Relaxed structures from a DFT study of CH3NHC adsorbed on Ru(10-11)

They can include metastable forms and reference structures, such as a clean host or a free molecule. Learned potentials proposed many of the starting structures, and made any amorphous part.

A slab (C2H4NRu56), relaxed in rev-vdW-DF2 with the first 28 atoms held:
63
Lattice="9.7555 0 0 -4.8777 9.4871 0 0 0 25" pbc="T T F"
Ru 3.493 0 6
Ru 8.371 1.355 6
Ru 3.493 2.711 6
Ru -1.385 4.066 6
Ru 3.493 5.421 6
Ru -1.385 6.777 6
Ru 3.493 8.132 6
Ru 0.866 0 6.343
Ru 5.743 1.355 6.343
Ru 0.866 2.711 6.343
Ru 5.744 4.066 6.343
Ru 0.866 5.421 6.343
Ru 5.744 6.777 6.343
Ru 0.866 8.132 6.343
Ru 7.241 0 8.058
Ru 2.363 1.355 8.058
Ru 7.241 2.711 8.058
Ru 2.363 4.066 8.058
Ru -2.515 5.421 8.058
Ru 2.363 6.777 8.058
Ru -2.515 8.132 8.058
Ru 4.614 0 8.401
Ru -0.264 1.355 8.401
Ru 4.614 2.711 8.401
Ru -0.264 4.066 8.401
Ru 4.614 5.421 8.401
Ru -0.264 6.777 8.401
Ru 4.614 8.132 8.401
Ru 1.231 0.001 10.13
Ru 6.103 4.067 10.136
Ru 1.228 5.427 10.141
Ru 6.113 1.36 10.158
Ru 1.234 2.722 10.159
Ru 6.094 6.782 10.152
Ru 1.215 8.143 10.159
Ru 8.354 0.006 10.497
Ru 3.484 1.359 10.479
Ru 8.351 2.72 10.451
Ru 3.484 4.079 10.481
Ru -1.399 5.417 10.495
Ru 3.468 6.792 10.492
Ru -1.403 8.127 10.483
Ru 4.981 0.006 12.148
Ru 5.008 2.716 12.137
Ru 5.002 5.423 12.148
Ru 0.126 6.787 12.146
Ru 5.007 8.137 12.148
Ru 0.157 1.394 12.169
Ru 0.137 4.047 12.216
Ru 2.331 0.009 12.422
Ru 2.394 2.721 12.438
Ru 2.329 5.424 12.43
Ru -2.546 6.787 12.424
Ru 2.332 8.129 12.432
Ru 7.249 1.333 12.486
Ru 7.235 4.122 12.455
C -1.185 2.701 13.293
N 8.2 2.128 14.529
H 8.882 1.468 14.915
H 6.66 3.45 15.064
C 7.479 2.899 15.55
H -1.603 3.617 16.046
H 7.054 2.208 16.289

A slab (C2H4NRu56), relaxed in rev-vdW-DF2 with the first 28 atoms held:
63
Lattice="9.7555 0 0 -4.8777 9.4871 0 0 0 25" pbc="T T F"
Ru 3.493 0 6
Ru 8.371 1.355 6
Ru 3.493 2.711 6
Ru -1.385 4.066 6
Ru 3.493 5.421 6
Ru -1.385 6.777 6
Ru 3.493 8.132 6
Ru 0.866 0 6.343
Ru 5.743 1.355 6.343
Ru 0.866 2.711 6.343
Ru 5.744 4.066 6.343
Ru 0.866 5.421 6.343
Ru 5.744 6.777 6.343
Ru 0.866 8.132 6.343
Ru 7.241 0 8.058
Ru 2.363 1.355 8.058
Ru 7.241 2.711 8.058
Ru 2.363 4.066 8.058
Ru -2.515 5.421 8.058
Ru 2.363 6.777 8.058
Ru -2.515 8.132 8.058
Ru 4.614 0 8.401
Ru -0.264 1.355 8.401
Ru 4.614 2.711 8.401
Ru -0.264 4.066 8.401
Ru 4.614 5.421 8.401
Ru -0.264 6.777 8.401
Ru 4.614 8.132 8.401
Ru 1.229 0.002 10.131
Ru 6.103 4.069 10.135
Ru 1.228 5.429 10.14
Ru 6.107 1.366 10.154
Ru 1.232 2.719 10.16
Ru 6.094 6.783 10.154
Ru 1.217 8.143 10.156
Ru 8.355 0.011 10.497
Ru 3.474 1.358 10.478
Ru 8.354 2.722 10.453
Ru 3.481 4.078 10.482
Ru -1.4 5.422 10.496
Ru 3.47 6.793 10.489
Ru -1.404 8.129 10.486
Ru 4.985 0.009 12.146
Ru 5.005 2.717 12.137
Ru 5.006 5.423 12.147
Ru 0.126 6.788 12.146
Ru 5.005 8.137 12.148
Ru 0.131 1.402 12.188
Ru 0.141 4.056 12.194
Ru 2.322 0.016 12.422
Ru 2.386 2.721 12.437
Ru 2.33 5.426 12.428
Ru -2.546 6.784 12.425
Ru 2.331 8.135 12.429
Ru 7.224 1.334 12.464
Ru 7.236 4.095 12.462
C -1.167 2.701 13.348
N -1.222 2.496 14.711
H -0.495 1.903 15.115
H 6.893 3.7 15.204
C 7.882 3.439 15.613
H -1.285 4.366 15.725
H 7.745 2.967 16.595

A slab (C2H4NRu56), relaxed in rev-vdW-DF2 with the first 28 atoms held:
63
Lattice="9.7555 0 0 -4.8777 9.4871 0 0 0 25" pbc="T T F"
Ru 3.493 0 6
Ru 8.371 1.355 6
Ru 3.493 2.711 6
Ru -1.385 4.066 6
Ru 3.493 5.421 6
Ru -1.385 6.777 6
Ru 3.493 8.132 6
Ru 0.866 0 6.343
Ru 5.743 1.355 6.343
Ru 0.866 2.711 6.343
Ru 5.744 4.066 6.343
Ru 0.866 5.421 6.343
Ru 5.744 6.777 6.343
Ru 0.866 8.132 6.343
Ru 7.241 0 8.058
Ru 2.363 1.355 8.058
Ru 7.241 2.711 8.058
Ru 2.363 4.066 8.058
Ru -2.515 5.421 8.058
Ru 2.363 6.777 8.058
Ru -2.515 8.132 8.058
Ru 4.614 0 8.401
Ru -0.264 1.355 8.401
Ru 4.614 2.711 8.401
Ru -0.264 4.066 8.401
Ru 4.614 5.421 8.401
Ru -0.264 6.777 8.401
Ru 4.614 8.132 8.401
Ru 1.226 0.014 10.138
Ru 6.104 4.077 10.132
Ru 1.23 8.141 10.143
Ru 6.112 1.357 10.162
Ru 1.236 2.72 10.159
Ru 1.212 5.425 10.16
Ru 6.095 6.785 10.152
Ru 3.477 1.354 10.454
Ru -1.393 2.72 10.48
Ru 3.474 4.067 10.499
Ru -1.403 5.436 10.481
Ru 3.469 6.772 10.492
Ru -1.397 8.141 10.492
Ru 3.483 9.486 10.48
Ru 0.131 1.36 12.138
Ru 5.005 5.434 12.144
Ru 0.126 6.781 12.147
Ru 5.003 8.141 12.146
Ru 5.013 0.033 12.219
Ru 5.038 2.683 12.176
Ru 0.1 4.074 12.153
Ru 7.276 1.356 12.439
Ru 7.207 4.072 12.422
Ru 2.329 5.437 12.427
Ru -2.542 6.772 12.428
Ru 2.332 8.143 12.43
Ru -2.521 9.438 12.449
Ru 2.376 2.745 12.483
C 3.677 1.367 13.297
N 3.244 1.906 14.53
H 4.765 3.311 14.865
H 2.532 1.347 15.01
C 4.153 2.606 15.446
H 4.817 1.891 15.958
H 3.559 3.163 16.181

A slab (C2H4NRu56), relaxed in rev-vdW-DF2 with the first 28 atoms held:
63
Lattice="9.7555 0 0 -4.8777 9.4871 0 0 0 25" pbc="T T F"
Ru 3.493 0 6
Ru 8.371 1.355 6
Ru 3.493 2.711 6
Ru -1.385 4.066 6
Ru 3.493 5.421 6
Ru -1.385 6.777 6
Ru 3.493 8.132 6
Ru 0.866 0 6.343
Ru 5.743 1.355 6.343
Ru 0.866 2.711 6.343
Ru 5.744 4.066 6.343
Ru 0.866 5.421 6.343
Ru 5.744 6.777 6.343
Ru 0.866 8.132 6.343
Ru 7.241 0 8.058
Ru 2.363 1.355 8.058
Ru 7.241 2.711 8.058
Ru 2.363 4.066 8.058
Ru -2.515 5.421 8.058
Ru 2.363 6.777 8.058
Ru -2.515 8.132 8.058
Ru 4.614 0 8.401
Ru -0.264 1.355 8.401
Ru 4.614 2.711 8.401
Ru -0.264 4.066 8.401
Ru 4.614 5.421 8.401
Ru -0.264 6.777 8.401
Ru 4.614 8.132 8.401
Ru 1.231 0.006 10.14
Ru 6.105 1.366 10.139
Ru 1.224 5.432 10.132
Ru 1.231 2.715 10.16
Ru 6.107 4.07 10.154
Ru 6.091 6.78 10.157
Ru 1.217 8.141 10.154
Ru 8.357 0.007 10.493
Ru 3.481 1.356 10.481
Ru 8.356 2.709 10.454
Ru 3.475 4.075 10.479
Ru -1.402 5.419 10.499
Ru 3.471 6.79 10.484
Ru -1.406 8.126 10.491
Ru 5.005 0.012 12.146
Ru 5.006 2.715 12.139
Ru 0.126 6.788 12.147
Ru 5.006 8.136 12.146
Ru 0.137 1.38 12.196
Ru 0.133 4.033 12.191
Ru 4.98 5.426 12.151
Ru 2.331 0.01 12.428
Ru 2.388 2.713 12.437
Ru 2.319 5.42 12.421
Ru -2.549 6.782 12.426
Ru 2.335 8.132 12.429
Ru 7.239 1.333 12.458
Ru 7.225 4.098 12.462
C -1.176 2.734 13.349
N -1.288 2.932 14.712
H 0.146 4.416 15.069
H 7.778 2.358 15.2
C -0.219 3.488 15.533
H 0.63 2.787 15.619
H -0.616 3.713 16.531

A slab (C2H4NRu56), relaxed in rev-vdW-DF2 with the first 28 atoms held:
63
Lattice="9.7555 0 0 -4.8777 9.4871 0 0 0 25" pbc="T T F"
Ru 3.493 0 6
Ru 8.371 1.355 6
Ru 3.493 2.711 6
Ru -1.385 4.066 6
Ru 3.493 5.421 6
Ru -1.385 6.777 6
Ru 3.493 8.132 6
Ru 0.866 0 6.343
Ru 5.743 1.355 6.343
Ru 0.866 2.711 6.343
Ru 5.744 4.066 6.343
Ru 0.866 5.421 6.343
Ru 5.744 6.777 6.343
Ru 0.866 8.132 6.343
Ru 7.241 0 8.058
Ru 2.363 1.355 8.058
Ru 7.241 2.711 8.058
Ru 2.363 4.066 8.058
Ru -2.515 5.421 8.058
Ru 2.363 6.777 8.058
Ru -2.515 8.132 8.058
Ru 4.614 0 8.401
Ru -0.264 1.355 8.401
Ru 4.614 2.711 8.401
Ru -0.264 4.066 8.401
Ru 4.614 5.421 8.401
Ru -0.264 6.777 8.401
Ru 4.614 8.132 8.401
Ru 6.106 4.067 10.14
Ru 1.229 8.138 10.147
Ru 1.223 0.011 10.151
Ru 6.097 1.362 10.154
Ru 1.215 2.72 10.153
Ru 1.227 5.431 10.151
Ru 6.118 6.785 10.164
Ru 8.351 0.008 10.486
Ru 3.473 1.366 10.496
Ru -1.397 2.717 10.499
Ru 3.471 4.069 10.479
Ru -1.406 5.42 10.476
Ru 3.49 6.787 10.486
Ru -1.395 8.156 10.466
Ru 5 0.001 12.148
Ru 0.122 6.787 12.135
Ru 0.13 1.365 12.153
Ru 5.01 2.714 12.153
Ru 0.122 4.076 12.155
Ru 4.997 5.441 12.18
Ru 5.007 8.143 12.182
Ru 2.353 0.052 12.424
Ru 7.215 1.349 12.429
Ru 2.34 2.729 12.427
Ru 7.234 4.024 12.426
Ru 2.318 5.432 12.429
Ru 2.325 8.135 12.424
Ru -2.482 6.787 12.487
C 5.646 6.611 13.663
N 5.419 6.707 14.978
H 3.439 6.025 15.114
H -3.738 7.321 15.53
H 4.659 4.879 15.734
C 4.389 5.945 15.672
H 4.254 6.354 16.681
